Relaxed point defects in BiCa3I3 (Pmmm)

Each is one defect in a periodic cell, named by the atoms that it adds and removes. Nearby atoms may have rearranged, and its site needn't be the most stable one. Unless it was free, the lattice is the bulk crystal's, which may come from another functional.

One interstitial H atom (Bi8Ca24HI24, charge +1), relaxed in r2SCAN+rVV10:
57
Lattice="8.9526 -9.0648 0 -8.9526 -9.0648 0 8.9526 0 -12.7312" pbc="T T T"
Ca 6.752 -15.649 -12.686
Ca 6.746 -2.438 -12.7
H 1.299 -9.081 -11.777
I 6.671 -15.831 -9.55
I 2.304 -11.286 -9.586
I 6.672 -11.301 -9.566
I 11.33 -11.312 -9.587
Ca 9.003 -9.047 -9.601
I 2.308 -6.811 -9.595
I 6.667 -6.788 -9.564
I 11.324 -6.776 -9.587
I 6.66 -2.251 -9.556
Ca 8.996 -13.55 -9.544
Ca -0.019 -9.048 -9.494
Ca 8.986 -4.537 -9.549
Bi 9.023 -9.047 -6.457
Bi 0.047 -13.583 -6.375
I 4.53 -13.561 -6.384
Ca -2.102 -11.324 -6.356
Ca 2.185 -11.311 -6.372
Ca 6.863 -11.307 -6.378
Ca 11.164 -11.327 -6.411
I -4.425 -9.043 -6.38
Bi 0.034 -9.047 -6.374
I 4.524 -9.044 -6.387
Ca -2.1 -6.768 -6.354
Ca 2.186 -6.784 -6.377
Ca 6.863 -6.787 -6.373
Ca 11.16 -6.766 -6.412
Bi 0.05 -4.509 -6.374
I 4.528 -4.535 -6.378
Ca 9.125 -9.056 -3.383
I 2.386 -15.839 -3.196
Ca 0.052 -13.569 -3.204
I -2.276 -11.318 -3.187
I 2.371 -11.314 -3.19
I 6.76 -11.239 -3.153
Ca 0.04 -9.048 -3.206
I -2.272 -6.764 -3.184
I 2.371 -6.787 -3.192
Ca 0.051 -4.524 -3.205
I 2.389 -2.265 -3.195
I 6.778 -6.86 -3.139
Bi 8.764 -9.046 -0.153
Ca 2.141 -15.827 -0.036
Bi 0.043 -13.553 -0.007
I -4.486 -13.516 -0.023
Ca -2.108 -11.277 -0.012
Ca 2.19 -11.287 -0.022
I -4.498 -9.048 -0.028
Bi 0.047 -9.042 -0.032
I 4.591 -9.044 -0.04
Ca -2.106 -6.807 -0.006
Ca 2.192 -6.801 -0.022
I -4.488 -4.575 -0.018
Bi 0.041 -4.534 -0.008
Ca 2.144 -2.269 -0.032

One interstitial H atom (Bi8Ca24HI24, charge -1), relaxed in r2SCAN+rVV10:
57
Lattice="8.9526 -9.0648 0 -8.9526 -9.0648 0 8.9526 0 -12.7312" pbc="T T T"
Ca 6.79 -6.8 -12.721
Ca 11.116 -6.801 -12.714
Ca 7.072 -15.865 -12.473
Ca 10.834 -15.866 -12.477
H 8.954 -15.867 -10.848
Ca 8.95 -13.901 -9.688
Ca -0.002 -8.766 -9.688
I 6.675 -11.409 -9.574
I 11.226 -11.406 -9.577
I 2.271 -11.256 -9.575
Ca 8.95 -9.122 -9.576
Ca 8.951 -4.482 -9.576
I 6.684 -2.19 -9.574
I 6.716 -6.803 -9.534
I 11.188 -6.802 -9.528
I 6.28 -15.86 -9.429
I 2.662 -6.796 -9.429
Bi 8.953 -13.634 -6.426
Ca 6.825 -11.362 -6.41
Ca 11.079 -11.359 -6.412
Ca -2.128 -11.303 -6.41
Ca 2.129 -11.308 -6.41
Bi 8.951 -9.08 -6.395
Bi 0.002 -9.032 -6.426
Bi 8.952 -4.52 -6.395
I 4.453 -13.586 -6.309
I 4.503 -9.083 -6.313
Ca -2.159 -6.801 -6.348
Ca 2.163 -6.8 -6.344
Ca 6.825 -6.799 -6.323
Ca 11.082 -6.8 -6.323
I 4.5 -4.516 -6.314
I 4.448 -0.019 -6.318
Ca 0.003 -13.594 -3.223
I 6.629 -11.365 -3.225
I -2.318 -11.304 -3.226
I 2.319 -11.3 -3.228
Ca 0.001 -9.059 -3.216
Ca 8.954 -9.071 -3.224
I -2.325 -6.799 -3.183
I 2.327 -6.799 -3.175
Ca 0.004 -4.537 -3.216
I 2.326 -2.299 -3.228
I 2.285 -15.863 -3.133
I 6.667 -6.798 -3.127
Bi -0.001 -13.425 -0.127
Bi -0.001 -0.175 -0.129
I 4.435 -13.627 -0.007
Ca -2.184 -11.272 -0.02
Ca 2.181 -11.271 -0.025
I -4.517 -9.038 -0.015
Bi -0.002 -9.04 -0.024
I 4.515 -9.039 -0.004
Bi 0 -4.563 -0.023
I 4.516 -4.561 -0.016
Ca -2.182 -2.33 -0.023
Ca 2.181 -2.329 -0.025
